Relaxed surfaces of ZnNbF6 (R-3)

Miller indices refer to the conventional cell with roughly a = 5.4 Å, c = 13.8 Å. A slab's termination, or an adsorbate's site, needn't be the most stable one. Unless it was free, the lattice is the bulk crystal's, which may come from another functional.

A (01-15) slab with H added as an adsorbate (48 F, 1 H, 8 Nb and 8 Zn atoms, net moment 0.5 μB), relaxed in r2SCAN with the first 33 atoms held:
65
Lattice="9.0155 0 0 3.2731 10.0462 0 0 0 25.5806" pbc="T T F"
F 5.826 3.293 6.347
F 7.405 8.227 6.299
Zn 8 1.088 6.936
F 3.435 0.683 7.087
F 5.114 5.783 7.136
F 3.402 3.732 7.635
F 5.021 8.696 7.639
Nb 5.187 4.1 7.894
Nb 6.825 9.052 7.852
F 8.686 9.511 8.331
F 7.078 4.54 8.387
F 2.725 6.69 8.429
F 1.127 1.817 8.609
F 7.149 7.289 8.727
F 5.468 2.355 8.778
Zn 6.743 0.782 9.174
F 11.347 9.353 9.383
F 9.613 4.386 9.524
Zn 8.228 5.77 9.48
F 4.815 4.767 9.698
F 6.445 9.687 9.662
F 9.542 7.137 9.931
F 7.883 2.142 10.06
Nb 2.531 7.476 10.092
Nb 0.839 2.527 10.316
F 4.416 7.947 10.571
F 2.748 3.001 10.712
F 5.859 0.398 10.955
F 1.009 0.714 11.186
F 7.447 5.359 11.205
F 2.673 5.781 11.177
Zn 5.565 9.307 11.509
Zn 3.965 4.339 11.572
F 5.239 2.804 11.884
F 6.866 7.875 11.908
F 11.08 8.303 11.862
F 9.395 3.261 11.979
F 3.616 0.599 12.365
F 5.144 5.638 12.504
Nb 5.478 1.081 12.771
F 7.297 1.407 13.02
Nb 7.018 6.159 12.996
F 9.009 6.582 13.162
F 4.726 8.892 13.341
F 3.093 3.907 13.381
F 8.973 9.332 13.499
Zn 10.4 7.838 13.618
F 7.231 4.326 13.775
F 0.748 1.205 14.296
F 2.458 6.315 14.288
F 5.042 1.826 14.408
F 6.785 6.994 14.624
F 11.435 9.113 14.673
F 9.852 4.241 14.784
Zn 8.141 3.088 15.074
Nb 2.727 4.556 15.206
Nb 4.345 9.589 15.157
F 4.545 4.866 15.377
F 6.138 9.906 15.432
F 4.373 7.859 15.84
F 2.773 2.866 15.944
F 0.417 0.284 16.743
F 2.251 5.426 16.763
Zn 7.337 1.874 16.899
H 6.701 1.151 18.082

A (01-15) slab with H added as an adsorbate (48 F, 1 H, 8 Nb and 8 Zn atoms, net moment 1 μB), relaxed in r2SCAN with the first 33 atoms held:
65
Lattice="9.0155 0 0 3.2731 10.0462 0 0 0 25.5806" pbc="T T F"
F 5.826 3.293 6.347
F 7.405 8.227 6.299
Zn 8 1.088 6.936
F 3.435 0.683 7.087
F 5.114 5.783 7.136
F 3.402 3.732 7.635
F 5.021 8.696 7.639
Nb 5.187 4.1 7.894
Nb 6.825 9.052 7.852
F 8.686 9.511 8.331
F 7.078 4.54 8.387
F 2.725 6.69 8.429
F 1.127 1.817 8.609
F 7.149 7.289 8.727
F 5.468 2.355 8.778
Zn 6.743 0.782 9.174
F 11.347 9.353 9.383
F 9.613 4.386 9.524
Zn 8.228 5.77 9.48
F 4.815 4.767 9.698
F 6.445 9.687 9.662
F 9.542 7.137 9.931
F 7.883 2.142 10.06
Nb 2.531 7.476 10.092
Nb 0.839 2.527 10.316
F 4.416 7.947 10.571
F 2.748 3.001 10.712
F 5.859 0.398 10.955
F 1.009 0.714 11.186
F 7.447 5.359 11.205
F 2.673 5.781 11.177
Zn 5.565 9.307 11.509
Zn 3.965 4.339 11.572
F 5.226 2.854 11.878
F 6.885 7.804 11.881
F 11.116 8.312 11.872
F 9.422 3.186 12.138
F 3.502 0.575 12.374
F 5.247 5.577 12.498
Nb 5.406 1.065 12.764
F 9 6.632 12.784
F 7.376 1.444 13.039
Nb 7.065 6.19 13.056
F 4.58 9.038 13.326
F 3.072 3.989 13.411
F 7.169 4.276 13.539
Zn 10.292 7.903 13.575
F 8.889 9.255 13.581
H 5.914 7.218 13.794
Zn 8.511 2.817 13.899
F 2.289 6.37 14.327
F 0.758 1.309 14.396
F 5.112 1.792 14.468
F 9.82 4.168 14.716
F 11.417 9.115 14.73
F 7.658 6.388 14.826
Nb 2.659 4.618 15.217
Nb 4.297 9.559 15.185
F 4.464 4.979 15.43
F 6.095 9.896 15.407
F 4.42 7.845 15.865
F 2.771 2.942 15.98
Zn 7.166 2.671 16.107
F 0.415 0.265 16.768
F 2.098 5.449 16.771

A (01-15) slab with H added as an adsorbate (48 F, 1 H, 8 Nb and 8 Zn atoms, net moment 1 μB), relaxed in r2SCAN with the first 33 atoms held:
65
Lattice="9.0155 0 0 3.2731 10.0462 0 0 0 25.5806" pbc="T T F"
F 5.826 3.293 6.347
F 7.405 8.227 6.299
Zn 8 1.088 6.936
F 3.435 0.683 7.087
F 5.114 5.783 7.136
F 3.402 3.732 7.635
F 5.021 8.696 7.639
Nb 5.187 4.1 7.894
Nb 6.825 9.052 7.852
F 8.686 9.511 8.331
F 7.078 4.54 8.387
F 2.725 6.69 8.429
F 1.127 1.817 8.609
F 7.149 7.289 8.727
F 5.468 2.355 8.778
Zn 6.743 0.782 9.174
F 11.347 9.353 9.383
F 9.613 4.386 9.524
Zn 8.228 5.77 9.48
F 4.815 4.767 9.698
F 6.445 9.687 9.662
F 9.542 7.137 9.931
F 7.883 2.142 10.06
Nb 2.531 7.476 10.092
Nb 0.839 2.527 10.316
F 4.416 7.947 10.571
F 2.748 3.001 10.712
F 5.859 0.398 10.955
F 1.009 0.714 11.186
F 7.447 5.359 11.205
F 2.673 5.781 11.177
Zn 5.565 9.307 11.509
Zn 3.965 4.339 11.572
F 5.217 2.853 11.867
F 6.854 7.827 11.926
F 11.109 8.316 11.865
F 9.42 3.192 12.131
F 3.492 0.59 12.369
F 5.197 5.605 12.551
Nb 5.397 1.065 12.762
F 8.968 6.656 12.768
F 7.369 1.429 13.028
Nb 7.051 6.165 13.044
F 4.546 9.026 13.33
F 3.074 3.998 13.422
F 7.136 4.226 13.432
Zn 10.291 7.918 13.568
F 8.875 9.255 13.579
Zn 8.502 2.807 13.889
F 0.766 1.308 14.343
F 2.256 6.376 14.332
F 6.125 7.218 14.268
F 5.108 1.797 14.464
H 7.893 5.966 14.546
F 9.817 4.149 14.71
F 11.382 9.147 14.709
Nb 2.644 4.622 15.224
Nb 4.272 9.567 15.18
F 6.07 9.874 15.43
F 4.438 5.013 15.462
F 2.773 2.951 15.994
F 4.259 7.926 16.024
Zn 7.187 2.675 16.092
F 0.375 0.393 16.699
F 2.042 5.445 16.768

A (01-15) slab (48 F, 8 Nb and 8 Zn atoms), relaxed in r2SCAN with the first 33 atoms held:
64
Lattice="9.0155 0 0 3.2731 10.0462 0 0 0 25.5806" pbc="T T F"
F 5.826 3.293 6.347
F 7.405 8.227 6.299
Zn 8 1.088 6.936
F 3.435 0.683 7.087
F 5.114 5.783 7.136
F 3.402 3.732 7.635
F 5.021 8.696 7.639
Nb 5.187 4.1 7.894
Nb 6.825 9.052 7.852
F 8.686 9.511 8.331
F 7.078 4.54 8.387
F 2.725 6.69 8.429
F 1.127 1.817 8.609
F 7.149 7.289 8.727
F 5.468 2.355 8.778
Zn 6.743 0.782 9.174
F 11.347 9.353 9.383
F 9.613 4.386 9.524
Zn 8.228 5.77 9.48
F 4.815 4.767 9.698
F 6.445 9.687 9.662
F 9.542 7.137 9.931
F 7.883 2.142 10.06
Nb 2.531 7.476 10.092
Nb 0.839 2.527 10.316
F 4.416 7.947 10.571
F 2.748 3.001 10.712
F 5.859 0.398 10.955
F 1.009 0.714 11.186
F 7.447 5.359 11.205
F 2.673 5.781 11.177
Zn 5.565 9.307 11.509
Zn 3.965 4.339 11.572
F 5.249 2.886 11.894
F 6.856 7.866 11.904
F 11.098 8.289 11.875
F 9.415 3.199 12.13
F 3.51 0.6 12.368
F 5.115 5.698 12.511
Nb 5.418 1.074 12.765
F 7.388 1.459 13.026
Nb 7.001 6.171 12.989
F 9.005 6.511 13.152
F 3.086 3.958 13.419
F 4.713 8.883 13.383
Zn 10.319 7.878 13.601
F 8.933 9.262 13.56
F 7.204 4.295 13.7
Zn 8.533 2.818 13.914
F 0.789 1.247 14.311
F 2.384 6.359 14.348
F 5.127 1.784 14.473
F 6.802 6.959 14.65
F 11.468 9.108 14.697
F 9.864 4.136 14.753
Nb 2.71 4.597 15.228
Nb 4.345 9.544 15.189
F 4.515 4.952 15.437
F 6.13 9.911 15.446
F 4.416 7.86 15.943
F 2.827 2.923 16.001
Zn 7.241 2.504 16.136
F 0.437 0.3 16.74
F 2.133 5.43 16.778

A (01-15) slab (48 F, 8 Nb and 8 Zn atoms), relaxed in HSE06+D4 with the first 33 atoms held:
64
Lattice="9.0155 0 0 3.2731 10.0462 0 0 0 25.5806" pbc="T T F"
F 5.826 3.293 6.347
F 7.405 8.227 6.299
Zn 8 1.088 6.936
F 3.435 0.683 7.087
F 5.114 5.783 7.136
F 3.402 3.732 7.635
F 5.021 8.696 7.639
Nb 5.187 4.1 7.894
Nb 6.825 9.052 7.852
F 8.686 9.511 8.331
F 7.078 4.54 8.387
F 2.725 6.69 8.429
F 1.127 1.817 8.609
F 7.149 7.289 8.727
F 5.468 2.355 8.778
Zn 6.743 0.782 9.174
F 11.347 9.353 9.383
F 9.613 4.386 9.524
Zn 8.228 5.77 9.48
F 4.815 4.767 9.698
F 6.445 9.687 9.662
F 9.542 7.137 9.931
F 7.883 2.142 10.06
Nb 2.531 7.476 10.092
Nb 0.839 2.527 10.316
F 4.416 7.947 10.571
F 2.748 3.001 10.712
F 5.859 0.398 10.955
F 1.009 0.714 11.186
F 7.447 5.359 11.205
F 2.673 5.781 11.177
Zn 5.565 9.307 11.509
Zn 3.965 4.339 11.572
F 5.235 2.871 11.907
F 6.84 7.849 11.93
F 11.104 8.265 11.871
F 9.425 3.194 12.114
F 3.518 0.593 12.364
F 5.128 5.688 12.523
Nb 5.417 1.064 12.764
F 7.375 1.453 13.045
Nb 7.006 6.155 12.991
F 8.999 6.496 13.144
F 4.716 8.911 13.431
F 3.09 3.974 13.461
F 8.952 9.259 13.543
Zn 10.323 7.859 13.608
F 7.221 4.289 13.697
Zn 8.536 2.81 13.899
F 0.754 1.234 14.367
F 2.365 6.33 14.389
F 5.084 1.756 14.452
F 6.816 6.924 14.65
F 11.48 9.073 14.726
F 9.872 4.103 14.78
Nb 4.333 9.538 15.231
Nb 2.701 4.581 15.265
F 4.487 4.95 15.502
F 6.101 9.926 15.501
F 2.83 2.919 16.033
F 4.433 7.865 15.975
Zn 7.241 2.598 16.3
F 0.407 0.274 16.772
F 2.095 5.403 16.798
